Relaxed structures from a DFT study of interstitial C near the interface of SiO2 on the polar faces of 4H-SiC

They can include metastable forms and reference structures, such as a clean host or a free molecule. Learned potentials proposed many of the starting structures, and made any amorphous part.

A periodic cell (C92H8O63Si120, charge +2), relaxed in r2SCAN:
283
Lattice="11.0972 0 0 -0.4268 11.089 0 -0.8096 0.6209 25.9901" pbc="T T T"
C 4.954 1.646 0.611
C 4.122 4.633 0.607
C 1.93 2.371 0.743
C 0.994 5.295 0.679
C 6.25 6.845 0.732
C 3.259 7.591 0.681
C 8.316 9.04 0.696
C 2.364 10.526 0.73
C 10.89 0.112 0.754
C 7.993 1.022 0.753
C 10.038 3.045 0.782
C 7.072 3.881 0.785
C 9.213 6.049 0.847
C 0.232 8.276 0.785
C 5.348 9.805 0.794
Si 2.776 5.846 1.222
Si 3.65 2.857 1.284
Si 7.077 10.315 1.308
Si 1.5 0.643 1.369
Si 6.63 2.158 1.354
Si 0.636 3.566 1.365
Si 8.781 4.305 1.432
Si 5.835 5.142 1.383
Si -0.188 6.578 1.433
Si 7.929 7.336 1.397
Si 4.965 8.079 1.391
Si 1.94 8.805 1.354
Si 10.029 9.5 1.376
Si 4.07 11.031 1.353
Si 9.668 1.355 1.51
C 2.777 5.83 3.137
C 1.506 0.658 3.245
C 6.621 2.142 3.232
C 3.653 2.887 3.177
C 0.652 3.606 3.241
C 5.771 5.105 3.234
C 4.925 8.062 3.243
C 1.942 8.792 3.228
C 7.068 10.303 3.209
C 4.066 11.031 3.228
C 9.635 1.38 3.334
C 8.765 4.343 3.284
C -0.19 6.563 3.281
C 7.917 7.32 3.259
C 10.037 9.515 3.253
Si 2.364 4.112 3.84
Si 6.2 0.42 3.875
Si 3.214 1.162 3.871
Si 0.244 1.888 3.921
Si 8.328 2.619 3.91
Si 5.344 3.371 3.87
Si 10.479 4.835 3.904
Si 7.485 5.593 3.893
Si 4.48 6.335 3.855
Si 1.521 7.066 3.868
Si 9.623 7.803 3.908
Si 6.635 8.569 3.875
Si 3.639 9.302 3.877
Si 0.652 10.02 3.886
Si 8.763 10.743 3.914
C 2.366 4.118 5.738
C 4.476 6.337 5.74
C 6.193 0.411 5.759
C 3.209 1.165 5.762
C 0.227 1.893 5.79
C 8.319 2.623 5.779
C 5.338 3.374 5.754
C 10.469 4.843 5.773
C 7.469 5.592 5.765
C 1.517 7.067 5.751
C 9.614 7.803 5.779
C 6.617 8.56 5.756
C 3.633 9.299 5.762
C 0.647 10.025 5.773
C 8.751 10.748 5.785
Si 1.504 0.663 6.415
Si 9.604 1.389 6.4
Si 6.609 2.13 6.398
Si 3.635 2.885 6.403
Si 0.662 3.622 6.396
Si 8.753 4.353 6.392
Si 5.754 5.105 6.383
Si 2.783 5.837 6.4
Si -0.193 6.572 6.39
Si 7.893 7.325 6.388
Si 4.908 8.063 6.391
Si 1.93 8.794 6.402
Si 10.037 9.528 6.415
Si 7.04 10.275 6.415
Si 4.06 11.021 6.406
C 1.494 0.668 8.296
C 9.594 1.389 8.265
C 6.597 2.124 8.271
C 3.629 2.883 8.293
C 0.66 3.625 8.266
C 8.747 4.355 8.259
C 5.742 5.11 8.256
C 2.774 5.839 8.288
C -0.197 6.579 8.257
C 7.879 7.331 8.253
C 4.902 8.062 8.276
C 1.922 8.795 8.284
C 10.028 9.534 8.291
C 7.031 10.28 8.297
C 4.05 11.018 8.294
Si 9.177 6.112 8.846
Si 7.889 0.918 8.933
Si 1.923 2.398 8.938
Si 10.053 3.105 8.866
Si 7.006 3.856 8.857
Si 4.048 4.606 8.934
Si 1.066 5.344 8.926
Si 6.179 6.83 8.908
Si 3.201 7.565 8.931
Si 0.212 8.299 8.917
Si 8.312 9.046 8.921
Si 5.323 9.783 8.937
Si 2.344 10.521 8.928
Si -0.649 11.265 8.923
Si 4.897 1.65 8.955
C 10.056 3.096 10.722
C 6.989 3.848 10.704
C 9.168 6.119 10.69
C 7.884 0.924 10.838
C 1.913 2.409 10.839
C 4.044 4.61 10.835
C 1.056 5.343 10.83
C 6.171 6.83 10.8
C 3.197 7.569 10.83
C 0.199 8.296 10.803
C 8.302 9.046 10.81
C 5.314 9.784 10.835
C 2.33 10.524 10.812
C -0.662 11.275 10.81
C 4.886 1.649 10.878
Si 8.737 4.355 11.121
Si 1.476 0.676 11.425
Si 5.775 5.093 11.411
Si -0.254 6.562 11.416
Si 7.887 7.3 11.408
Si 1.9 8.8 11.435
Si 10.019 9.544 11.414
Si 9.592 1.428 11.467
Si 6.61 2.163 11.472
Si 3.606 2.9 11.511
Si 0.607 3.621 11.468
Si 2.768 5.845 11.464
Si 4.903 8.061 11.479
Si 7.024 10.281 11.454
Si 4.022 10.997 11.49
C 8.735 4.34 12.844
C 1.472 0.68 13.283
C 5.812 5.083 13.295
C -0.289 6.537 13.317
C 7.897 7.274 13.304
C 1.873 8.798 13.309
C 10.013 9.562 13.283
C 7.015 10.282 13.339
C 9.581 1.458 13.44
C 6.614 2.175 13.411
C 0.56 3.626 13.416
C 2.778 5.861 13.364
C 4.911 8.057 13.421
C 4.009 10.979 13.407
C 3.58 2.921 13.469
Si 7.634 5.441 13.82
Si 8.352 2.882 13.903
Si 10.193 4.795 13.869
Si 4.542 6.301 13.936
Si 1.417 7.074 13.908
Si 9.592 7.82 13.87
Si 0.613 10.048 13.904
Si 8.724 10.787 13.936
Si 6.155 0.421 13.973
Si 3.158 1.15 13.974
Si 0.218 1.878 14.006
Si 5.34 3.414 13.982
Si 2.242 4.195 14.034
Si 6.652 8.529 13.972
Si 3.548 9.218 14.049
C 8.719 4.413 15.166
H 1.261 7.148 15.355
O 9.523 7.965 15.503
O 5.991 0.381 15.589
O 2.95 1.04 15.61
O 5.475 3.627 15.62
O 1.979 4.484 15.649
O 4.739 6.168 15.575
O 6.965 8.579 15.609
O 0.666 10.219 15.554
O 8.72 10.545 15.572
O 0.407 1.666 15.675
O 3.31 8.939 15.673
Si 8.462 9.033 16.123
Si 1.52 0.56 16.226
H 8.702 4.459 16.25
Si 5.133 4.916 16.534
Si 6.154 0.743 17.134
H 10.36 1.677 17.146
Si 2.355 5.137 17.079
O 2.385 6.75 17.132
Si 3.015 8.252 17.124
O 7.401 1.767 17.237
O 3.828 4.574 17.439
O 4.843 1.495 17.743
O 6.214 5.301 17.671
O 8.687 9.002 17.701
O 1.623 0.451 17.839
O 4.445 8.205 17.865
O 5.99 10.432 17.923
O 9.944 1.519 18.009
O 2.003 9.11 18.064
Si 8.518 2.179 18.317
O 1.412 4.544 18.269
O 8.646 3.801 18.396
O 8.877 6.481 18.609
Si 5.5 9.088 18.687
Si 8.3 7.972 18.867
Si 1.434 10.346 18.93
O 6.702 8.063 19.043
Si 4.522 2.233 19.146
O 2.953 2.61 19.315
Si 5.818 5.065 19.259
O 5.424 3.513 19.45
Si 8.62 5.077 19.379
Si 1.811 3.688 19.581
O 0.01 10.048 19.646
O 7.989 1.603 19.74
H 4.783 5.965 19.76
O 7.188 5.243 20.113
O 4.837 9.567 20.082
O 0.492 2.975 20.203
O 8.996 8.528 20.213
O 2.457 10.663 20.177
O 4.924 1.174 20.29
O 9.732 4.832 20.533
Si 9.925 9.758 20.682
Si 4.001 10.793 20.702
O 2.311 4.767 20.775
O 9.057 11.022 21.129
Si 8.523 1.229 21.201
Si -0.622 3.575 21.22
O 0.579 6.727 21.352
O 9.448 2.466 21.721
Si 1.337 5.388 21.866
O -0.562 9.083 22.051
O 7.263 0.982 22.186
O 4.399 10.779 22.29
O 0.283 4.3 22.424
Si -0.382 7.548 22.361
O 9.588 6.672 23.073
Si 5.569 11.597 23.078
O 2.223 6.061 23.257
O 0.735 7.709 23.644
O 5.282 1.761 23.824
C 1.854 7.182 23.833
O 8.757 4.399 24.094
O 3.735 3.747 24.154
O 2.73 1.37 24.29
O 9.831 2.065 24.319
O 5.076 6.035 24.301
O 6.838 8.271 24.268
O 2.175 9.84 24.283
O 8.707 10.452 24.302
O 6.133 10.684 24.289
O 0.012 11.233 24.309
O 4.268 8.422 24.353
Si 9.465 5.823 24.463
Si 4.035 2.211 24.718
Si 7.337 9.75 24.828
Si 3.91 5.116 24.9
Si 5.524 7.545 24.875
Si 2.763 8.488 24.893
Si 1.505 11.187 24.88
Si 9.665 11.655 24.882
Si 8.81 3.086 25.061
O -0.146 5.756 25.206
O 7.491 2.08 25.34
O 8.441 6.667 25.381
H 1.06 2.994 25.636
H 6.354 4.501 25.682
H -0.605 8.867 25.677
H 4.544 10.431 25.691

A periodic cell (C92H8O63Si120, charge +3, net moment 1 μB), relaxed in r2SCAN:
283
Lattice="11.0972 0 0 -0.4268 11.089 0 -0.8096 0.6209 25.9901" pbc="T T T"
C 4.966 1.665 0.647
C 4.135 4.671 0.581
C 3.194 7.65 0.615
C 7.987 1.079 0.732
C 0.986 5.337 0.745
C 6.198 6.904 0.708
C 8.303 9.072 0.696
C 10.878 0.153 0.757
C 1.914 2.4 0.797
C 10.038 3.087 0.783
C 7.065 3.927 0.797
C 9.204 6.106 0.814
C 0.209 8.321 0.795
C 5.325 9.848 0.779
C 2.343 10.592 0.751
Si 2.78 5.895 1.191
Si 3.656 2.911 1.26
Si 4.901 8.121 1.333
Si 1.92 8.852 1.336
Si 7.054 10.36 1.269
Si 1.482 0.683 1.397
Si 6.623 2.208 1.359
Si 0.625 3.603 1.392
Si 8.771 4.353 1.404
Si 5.801 5.182 1.354
Si 7.885 7.376 1.367
Si 10.007 9.543 1.37
Si 4.055 11.072 1.361
Si 9.658 1.4 1.494
Si -0.205 6.633 1.456
C 2.772 5.869 3.134
C 6.617 2.179 3.242
C 3.646 2.923 3.179
C 5.761 5.145 3.228
C 7.899 7.353 3.244
C 4.897 8.099 3.217
C 1.925 8.831 3.227
C 7.054 10.341 3.191
C 4.056 11.063 3.241
C 1.49 0.689 3.273
C 9.623 1.418 3.331
C 0.64 3.638 3.269
C 8.76 4.387 3.274
C -0.207 6.605 3.3
C 10.022 9.552 3.256
Si 2.359 4.152 3.831
Si 4.468 6.374 3.837
Si 6.608 8.605 3.842
Si 6.189 0.456 3.866
Si 3.203 1.201 3.867
Si 0.229 1.922 3.927
Si 8.32 2.661 3.897
Si 5.333 3.413 3.858
Si 10.465 4.873 3.902
Si 7.468 5.629 3.875
Si 1.515 7.104 3.858
Si 9.599 7.843 3.9
Si 3.623 9.335 3.867
Si 0.637 10.052 3.886
Si 8.745 10.782 3.899
C 2.361 4.146 5.742
C 4.47 6.365 5.736
C 6.606 8.588 5.74
C 6.187 0.438 5.758
C 3.202 1.193 5.767
C 0.218 1.919 5.801
C 8.314 2.654 5.777
C 5.332 3.402 5.753
C 10.461 4.872 5.779
C 7.463 5.62 5.76
C 1.511 7.095 5.752
C 9.601 7.832 5.779
C 3.624 9.325 5.761
C 0.638 10.049 5.78
C 8.741 10.777 5.782
Si 1.499 0.687 6.41
Si 9.597 1.416 6.395
Si 6.605 2.155 6.388
Si 3.631 2.91 6.396
Si 0.656 3.648 6.391
Si 8.747 4.381 6.384
Si 5.749 5.131 6.371
Si 2.78 5.863 6.391
Si -0.198 6.6 6.381
Si 7.883 7.35 6.375
Si 4.902 8.088 6.379
Si 1.925 8.817 6.396
Si 10.029 9.554 6.409
Si 7.034 10.298 6.403
Si 4.055 11.044 6.398
C 7.873 7.353 8.248
C 1.489 0.689 8.298
C 9.587 1.409 8.269
C 6.593 2.144 8.269
C 3.625 2.904 8.293
C 0.655 3.647 8.27
C 8.741 4.376 8.26
C 5.738 5.131 8.253
C 2.771 5.861 8.287
C -0.201 6.602 8.256
C 4.899 8.083 8.272
C 1.918 8.815 8.285
C 10.022 9.556 8.291
C 7.026 10.299 8.294
C 4.046 11.038 8.293
Si 9.176 6.131 8.842
Si 7.887 0.932 8.933
Si 1.924 2.414 8.938
Si 10.05 3.122 8.867
Si 7.003 3.871 8.853
Si 4.047 4.623 8.931
Si 1.066 5.363 8.925
Si 6.177 6.847 8.904
Si 3.203 7.583 8.928
Si 0.212 8.317 8.916
Si 8.311 9.062 8.919
Si 5.322 9.798 8.934
Si 2.344 10.537 8.926
Si -0.649 11.282 8.925
Si 4.897 1.665 8.953
C 10.056 3.105 10.729
C 6.985 3.86 10.702
C 9.166 6.134 10.688
C 7.883 0.936 10.84
C 1.913 2.424 10.837
C 4.044 4.623 10.832
C 1.056 5.358 10.828
C 6.171 6.844 10.797
C 3.199 7.585 10.827
C 0.198 8.309 10.803
C 8.301 9.058 10.809
C 5.315 9.797 10.834
C 2.329 10.537 10.808
C -0.665 11.29 10.812
C 4.885 1.662 10.876
Si 8.723 4.378 11.123
Si 1.472 0.693 11.431
Si 5.77 5.111 11.415
Si -0.258 6.578 11.423
Si 7.881 7.318 11.415
Si 1.897 8.817 11.44
Si 10.012 9.559 11.423
Si 9.585 1.441 11.486
Si 6.605 2.178 11.481
Si 3.604 2.916 11.518
Si 0.603 3.639 11.476
Si 2.765 5.864 11.468
Si 4.902 8.078 11.488
Si 7.021 10.294 11.463
Si 4.018 11.012 11.495
C 8.75 4.331 12.845
C 1.479 0.683 13.28
C 5.823 5.083 13.291
C -0.283 6.539 13.319
C 7.908 7.272 13.304
C 1.88 8.802 13.307
C 10.018 9.563 13.286
C 7.024 10.281 13.342
C 6.62 2.175 13.413
C 0.567 3.628 13.407
C 2.788 5.868 13.357
C 4.923 8.059 13.421
C 4.011 10.98 13.4
C 9.587 1.456 13.452
C 3.587 2.924 13.466
Si 7.638 5.446 13.833
Si 8.353 2.885 13.921
Si 10.197 4.801 13.88
Si 4.548 6.306 13.947
Si 1.421 7.081 13.92
Si 9.596 7.825 13.887
Si 0.617 10.054 13.912
Si 6.155 0.419 13.981
Si 3.162 1.153 13.986
Si 0.228 1.883 14.02
Si 5.344 3.419 13.995
Si 2.246 4.203 14.031
Si 6.66 8.533 13.993
Si 8.726 10.784 13.966
Si 3.553 9.219 14.065
C 8.719 4.421 15.171
H 1.264 7.155 15.364
O 9.535 7.96 15.513
O 2.957 1.03 15.612
O 5.489 3.629 15.621
O 1.969 4.496 15.621
O 4.753 6.16 15.572
O 6.984 8.564 15.617
O 0.669 10.22 15.551
O 8.726 10.525 15.59
O 5.552 11.433 15.58
O 0.437 1.673 15.671
O 3.322 8.919 15.671
Si 1.53 0.55 16.249
Si 8.476 9.016 16.171
H 8.697 4.465 16.255
Si 5.132 4.911 16.551
Si 6.183 0.675 17.135
H 10.396 1.766 17.099
Si 2.342 5.122 17.071
O 2.387 6.735 17.119
Si 3.06 8.221 17.137
O 7.427 1.698 17.195
O 3.812 4.553 17.413
O 6.2 5.29 17.689
O 8.718 8.972 17.74
O 4.875 1.408 17.751
O 4.517 8.124 17.816
O 1.203 11.499 17.845
O 9.977 1.513 17.934
O 6.046 10.349 17.872
O 2.077 9.101 18.07
O 1.376 4.474 18.194
Si 8.534 2.099 18.298
O 8.576 3.726 18.388
O 8.853 6.443 18.578
Si 5.543 9.028 18.669
Si 8.359 7.947 18.938
Si 1.448 10.307 18.948
Si 4.518 2.167 19.137
O 6.755 8.055 19.104
O 2.938 2.515 19.193
Si 5.807 5.02 19.281
Si 8.599 5.034 19.342
O 5.402 3.466 19.421
Si 1.781 3.572 19.482
O 0.024 9.981 19.624
O 8.056 1.392 19.68
H 4.77 5.916 19.784
O 4.801 9.532 19.999
O 0.455 2.854 20.066
O 7.185 5.193 20.114
O 2.447 10.638 20.199
O 4.904 1.14 20.314
O 9.097 8.447 20.279
O 9.759 4.788 20.428
O 2.32 4.628 20.652
Si 4.001 10.737 20.691
Si 10.059 9.641 20.786
Si -0.643 3.492 21.086
Si 8.572 1.085 21.174
O 9.151 10.904 21.224
O 9.423 2.4 21.625
O 1.013 6.743 21.645
Si 1.434 5.215 21.838
O 7.284 0.868 22.14
O -0.229 9.067 22.089
O 0.249 4.201 22.256
O 4.455 10.639 22.251
Si 0.202 7.67 22.729
Si 5.585 11.503 23.041
O 9.988 6.824 23.197
C 2.257 5.123 23.648
O 5.228 1.593 23.797
O 1.278 7.807 23.954
O 8.824 4.519 24.112
O 4.223 3.75 24.244
O 9.782 2.099 24.305
O 1.548 4.472 24.332
O 5.193 6.049 24.308
O 3.978 8.197 24.273
O 6.721 8.316 24.26
O 2.353 10.118 24.317
O 8.725 10.449 24.324
O 6.156 10.7 24.318
O 0.02 11.307 24.322
O 2.657 1.625 24.371
Si 9.54 5.951 24.475
Si 4.12 2.222 24.748
Si 2.475 8.573 24.749
Si 3.906 5.2 24.79
Si 5.387 7.589 24.827
Si 7.34 9.743 24.827
Si 10.08 0.604 24.872
Si 1.516 11.358 24.894
Si 8.807 3.171 25.04
O 7.456 2.185 25.33
O -0.169 5.853 25.334
O 8.477 6.812 25.357
H 1.007 2.979 25.701
H 6.314 4.537 25.694
H -0.634 8.888 25.69
H 4.485 10.479 25.676

A periodic cell (C92H8O63Si120, charge +1, net moment 1 μB), relaxed in r2SCAN:
283
Lattice="11.0972 0 0 -0.4268 11.089 0 -0.8096 0.6209 25.9901" pbc="T T T"
C 4.14 4.665 0.58
C 3.199 7.644 0.617
C 7.991 1.075 0.741
C 4.97 1.659 0.659
C 6.203 6.901 0.715
C 8.308 9.067 0.702
C 10.884 0.148 0.763
C 1.918 2.392 0.807
C 10.045 3.083 0.788
C 7.072 3.923 0.803
C 0.996 5.332 0.752
C 9.21 6.101 0.822
C 0.213 8.315 0.801
C 5.331 9.844 0.786
C 2.349 10.587 0.759
Si 2.792 5.88 1.19
Si 3.661 2.917 1.261
Si 5.798 5.171 1.349
Si 4.906 8.114 1.337
Si 1.926 8.844 1.339
Si 7.06 10.355 1.276
Si 1.489 0.679 1.404
Si 6.628 2.205 1.365
Si 0.635 3.598 1.396
Si 8.775 4.348 1.409
Si 7.889 7.367 1.372
Si 10.013 9.535 1.376
Si 4.061 11.069 1.37
Si 9.664 1.396 1.498
Si -0.197 6.622 1.459
C 2.776 5.866 3.138
C 6.621 2.176 3.248
C 3.65 2.919 3.183
C 5.765 5.141 3.228
C 7.902 7.35 3.249
C 4.9 8.096 3.221
C 1.929 8.827 3.231
C 7.058 10.338 3.196
C 4.059 11.059 3.248
C 1.493 0.684 3.278
C 9.627 1.414 3.334
C 0.644 3.635 3.273
C 8.764 4.383 3.278
C -0.203 6.601 3.304
C 10.026 9.547 3.26
Si 2.365 4.147 3.835
Si 4.473 6.368 3.84
Si 6.612 8.599 3.846
Si 6.194 0.453 3.87
Si 3.208 1.198 3.871
Si 0.234 1.918 3.93
Si 8.324 2.657 3.901
Si 5.337 3.41 3.861
Si 10.47 4.869 3.907
Si 7.471 5.623 3.877
Si 1.52 7.097 3.861
Si 9.603 7.837 3.903
Si 3.628 9.33 3.871
Si 0.642 10.046 3.891
Si 8.749 10.777 3.903
C 2.362 4.144 5.744
C 4.472 6.364 5.739
C 6.607 8.586 5.744
C 6.188 0.436 5.761
C 3.203 1.191 5.77
C 0.219 1.917 5.803
C 8.316 2.652 5.78
C 5.333 3.401 5.757
C 10.463 4.87 5.782
C 7.464 5.618 5.762
C 1.512 7.093 5.755
C 9.602 7.83 5.781
C 3.625 9.323 5.765
C 0.639 10.046 5.783
C 8.743 10.775 5.784
Si 1.499 0.686 6.413
Si 9.597 1.414 6.397
Si 6.605 2.155 6.389
Si 3.632 2.91 6.398
Si 0.658 3.647 6.393
Si 8.747 4.38 6.387
Si 5.75 5.13 6.374
Si 2.78 5.862 6.393
Si -0.198 6.599 6.384
Si 7.883 7.349 6.377
Si 4.902 8.086 6.382
Si 1.925 8.816 6.399
Si 10.029 9.552 6.411
Si 7.034 10.297 6.405
Si 4.055 11.044 6.4
C 1.49 0.687 8.299
C 9.588 1.408 8.267
C 6.594 2.143 8.27
C 3.626 2.902 8.294
C 0.655 3.645 8.269
C 8.742 4.375 8.261
C 5.739 5.13 8.255
C 2.771 5.859 8.288
C -0.202 6.6 8.257
C 7.873 7.351 8.25
C 4.899 8.082 8.274
C 1.918 8.814 8.287
C 10.022 9.554 8.292
C 7.026 10.297 8.295
C 4.046 11.037 8.294
Si 9.174 6.131 8.842
Si 7.886 0.933 8.93
Si 1.922 2.416 8.935
Si 10.05 3.122 8.864
Si 7.003 3.873 8.853
Si 4.046 4.624 8.929
Si 1.063 5.363 8.922
Si 6.176 6.847 8.904
Si 3.2 7.583 8.927
Si 0.209 8.318 8.915
Si 8.308 9.062 8.918
Si 5.321 9.799 8.933
Si 2.342 10.538 8.925
Si -0.653 11.283 8.922
Si 4.895 1.667 8.95
C 10.053 3.107 10.722
C 6.987 3.86 10.702
C 9.166 6.133 10.689
C 7.882 0.935 10.838
C 1.912 2.422 10.836
C 4.043 4.623 10.832
C 1.054 5.357 10.827
C 6.171 6.843 10.799
C 3.198 7.584 10.827
C 0.197 8.309 10.803
C 8.3 9.058 10.81
C 5.314 9.797 10.834
C 2.328 10.537 10.808
C -0.665 11.288 10.811
C 4.885 1.662 10.875
Si 8.732 4.369 11.12
Si 1.474 0.689 11.422
Si 5.773 5.106 11.409
Si -0.256 6.576 11.415
Si 7.884 7.313 11.409
Si 1.899 8.814 11.432
Si 10.015 9.557 11.416
Si 9.588 1.439 11.472
Si 6.607 2.175 11.471
Si 3.604 2.913 11.508
Si 0.603 3.634 11.464
Si 2.766 5.86 11.459
Si 4.903 8.075 11.479
Si 7.022 10.292 11.456
Si 4.019 11.009 11.487
C 8.736 4.344 12.843
C 1.474 0.685 13.276
C 5.814 5.088 13.29
C -0.288 6.543 13.316
C 7.901 7.279 13.304
C 1.876 8.805 13.304
C 10.013 9.567 13.283
C 7.019 10.285 13.34
C 9.582 1.461 13.446
C 6.616 2.18 13.408
C 0.56 3.631 13.404
C 2.781 5.87 13.354
C 4.917 8.062 13.419
C 4.008 10.984 13.397
C 3.581 2.926 13.462
Si 7.635 5.447 13.822
Si 8.352 2.887 13.907
Si 10.194 4.801 13.868
Si 4.544 6.306 13.934
Si 1.42 7.081 13.906
Si 9.594 7.826 13.876
Si 0.615 10.053 13.9
Si 6.153 0.423 13.969
Si 3.159 1.153 13.974
Si 0.224 1.883 14.004
Si 5.34 3.419 13.98
Si 2.243 4.202 14.018
Si 6.658 8.534 13.982
Si 3.551 9.221 14.049
Si 8.724 10.787 13.951
C 8.721 4.417 15.168
H 1.264 7.157 15.352
O 9.531 7.963 15.507
O 0.665 10.219 15.545
O 2.952 1.033 15.606
O 5.478 3.626 15.614
O 1.971 4.494 15.618
O 4.742 6.164 15.566
O 6.978 8.57 15.614
O 8.722 10.53 15.583
O 5.551 11.45 15.574
O 0.428 1.672 15.664
O 3.32 8.93 15.665
Si 1.524 0.551 16.234
Si 8.472 9.021 16.156
H 8.703 4.459 16.252
Si 5.125 4.911 16.535
Si 6.166 0.691 17.127
H 10.371 1.757 17.065
Si 2.34 5.125 17.063
O 2.388 6.739 17.114
Si 3.056 8.226 17.121
O 7.401 1.721 17.215
O 3.811 4.558 17.411
O 4.85 1.41 17.749
O 6.194 5.29 17.676
O 8.713 8.975 17.728
O 4.512 8.133 17.809
O 1.197 11.498 17.834
O 9.962 1.521 17.91
O 6.035 10.366 17.867
O 2.076 9.102 18.066
O 1.376 4.495 18.197
Si 8.527 2.108 18.301
O 8.572 3.733 18.409
O 8.839 6.45 18.587
Si 5.535 9.041 18.657
Si 8.351 7.96 18.93
Si 1.443 10.31 18.938
Si 4.492 2.177 19.131
O 6.747 8.07 19.097
O 2.916 2.531 19.195
Si 5.787 5.024 19.263
O 5.389 3.468 19.41
Si 8.581 5.044 19.358
Si 1.767 3.604 19.498
O 0.021 9.983 19.619
O 8.067 1.389 19.683
H 4.746 5.919 19.759
O 4.793 9.543 19.988
O 0.427 2.887 20.057
O 7.156 5.206 20.108
O 2.442 10.643 20.192
O 4.887 1.152 20.309
O 9.084 8.466 20.271
O 9.724 4.808 20.459
O 2.308 4.631 20.673
Si 3.996 10.745 20.686
Si 10.061 9.644 20.788
Si -0.648 3.52 21.107
Si 8.579 1.094 21.181
O 9.162 10.915 21.229
O 9.418 2.413 21.628
O 0.997 6.731 21.638
Si 1.467 5.212 21.916
O 7.283 0.867 22.135
O -0.232 9.06 22.083
O 4.461 10.64 22.241
O 0.243 4.208 22.271
Si 0.209 7.658 22.723
Si 5.588 11.498 23.046
O 9.987 6.831 23.208
C 2.283 5.117 23.658
O 5.225 1.575 23.805
O 1.281 7.825 23.947
O 8.836 4.513 24.115
O 9.782 2.089 24.307
O 4.294 3.75 24.28
O 5.204 6.046 24.321
O 3.99 8.208 24.278
O 6.728 8.31 24.268
O 2.363 10.12 24.325
O 8.735 10.442 24.331
O 6.17 10.691 24.31
O 0.03 11.307 24.329
O 2.671 1.626 24.38
O 1.596 4.415 24.369
Si 9.555 5.945 24.484
Si 3.862 5.214 24.742
Si 4.133 2.234 24.763
Si 5.393 7.576 24.836
Si 2.483 8.571 24.752
Si 7.348 9.734 24.836
Si 10.09 0.599 24.883
Si 1.529 11.362 24.904
Si 8.814 3.167 25.048
O 7.462 2.183 25.334
O -0.153 5.847 25.335
O 8.484 6.8 25.361
H 1.017 2.99 25.711
H 6.306 4.534 25.7
H -0.628 8.882 25.695
H 4.488 10.478 25.683
